Relaxed crystal structures

Y8C3OSe4 (R-3m), relaxed in r2SCAN:
{"group": "R-3m", "cell": {"a": 7.487, "c": 19.514}, "sites": [["Y", "6c", 0, 0, 0.2354], ["Y", "18h", 0.1631, 0.8369, 0.0987], ["C", "9d", 0.5, 0, 0.5], ["O", "3b", 0, 0, 0.5], ["Se", "3a", 0, 0, 0], ["Se", "9e", 0.5, 0, 0]]}

Y2(CO3)3 (Amm2), relaxed in r2SCAN:
{"group": "Amm2", "cell": {"a": 4.762, "b": 10.652, "c": 7.259}, "sites": [["Y", "4e", 0.5, 0.2132, 0], ["C", "4d", 0, 0.2939, 0.1787], ["C", "2b", 0.5, 0, 0.2387], ["O", "4d", 0, 0.2029, 0.0596], ["O", "8f", 0.2381, 0.3361, 0.229], ["O", "2b", 0.5, 0, 0.059], ["O", "4e", 0.5, 0.1063, 0.3185]]}

Na6O(CO3)2 (R-3), relaxed in r2SCAN:
{"group": "R-3", "cell": {"a": 6.545, "c": 15.885}, "sites": [["Na", "18f", 0.0758, 0.2952, 0.0831], ["C", "6c", 0, 0, 0.2337], ["O", "18f", 0.1747, -0.0403, 0.2334], ["O", "3a", 0, 0, 0]]}

Sc6C4O (C2/m), relaxed in r2SCAN:
{"group": "C2/m", "cell": {"a": 5.739, "b": 9.997, "c": 5.719, "beta": 109.03}, "sites": [["Sc", "4i", 0.2245, 0, 0.2768], ["Sc", "8j", 0.2643, 0.3137, 0.2565], ["C", "4g", 0, 0.1638, 0], ["C", "4h", 0, 0.6605, 0.5], ["O", "2c", 0, 0, 0.5]]}

Na6(CO3)2S (P-1), relaxed in r2SCAN:
{"group": "P-1", "cell": {"a": 6.327, "b": 6.131, "c": 7.139, "alpha": 103.67, "beta": 88.68, "gamma": 123.04}, "sites": [["Na", "2i", 0.1527, 0.9235, 0.6384], ["Na", "2i", 0.2684, 0.83, 0.0915], ["Na", "2i", 0.3538, 0.4123, 0.2815], ["C", "2i", 0.1661, 0.4821, 0.6772], ["S", "1a", 0, 0, 0], ["O", "2i", 0.0695, 0.6003, 0.3202], ["O", "2i", 0.2258, 0.3205, 0.5788], ["O", "2i", 0.3471, 0.7267, 0.7679]]}

Na2Ca(CO3)2 (P-4), relaxed in r2SCAN:
{"group": "P-4", "cell": {"a": 4.865, "c": 6.359}, "sites": [["Ca", "1a", 0, 0, 0], ["Na", "2g", 0, 0.5, 0.6297], ["C", "2g", 0, 0.5, 0.1988], ["O", "2g", 0, 0.5, -0.0056], ["O", "4h", 0.0775, 0.2842, 0.2988]]}

KLaO(CO3) (P-6m2), relaxed in PBEsol:
{"group": "P-6m2", "cell": {"a": 5.28, "c": 4.496}, "sites": [["La", "1a", 0, 0, 0], ["K", "1f", "2/3", "1/3", 0.5], ["C", "1c", "1/3", "2/3", 0], ["O", "1b", 0, 0, 0.5], ["O", "3j", 0.4746, 0.5254, 0]]}

RbLaO(CO3) (P-6m2), relaxed in r2SCAN:
{"group": "P-6m2", "cell": {"a": 5.378, "c": 4.553}, "sites": [["La", "1a", 0, 0, 0], ["Rb", "1f", "2/3", "1/3", 0.5], ["C", "1c", "1/3", "2/3", 0], ["O", "1b", 0, 0, 0.5], ["O", "3j", 0.4716, 0.5284, 0]]}

RbLaO(CO3) (P-6m2), relaxed in PBEsol:
{"group": "P-6m2", "cell": {"a": 5.34, "c": 4.528}, "sites": [["La", "1a", 0, 0, 0], ["Rb", "1f", "2/3", "1/3", 0.5], ["C", "1c", "1/3", "2/3", 0], ["O", "1b", 0, 0, 0.5], ["O", "3j", 0.4729, 0.5271, 0]]}

TlLaO(CO3) (P-6m2), relaxed in PBEsol:
{"group": "P-6m2", "cell": {"a": 5.295, "c": 4.57}, "sites": [["La", "1a", 0, 0, 0], ["Tl", "1f", "2/3", "1/3", 0.5], ["C", "1c", "1/3", "2/3", 0], ["O", "1b", 0, 0, 0.5], ["O", "3j", 0.474, 0.526, 0]]}
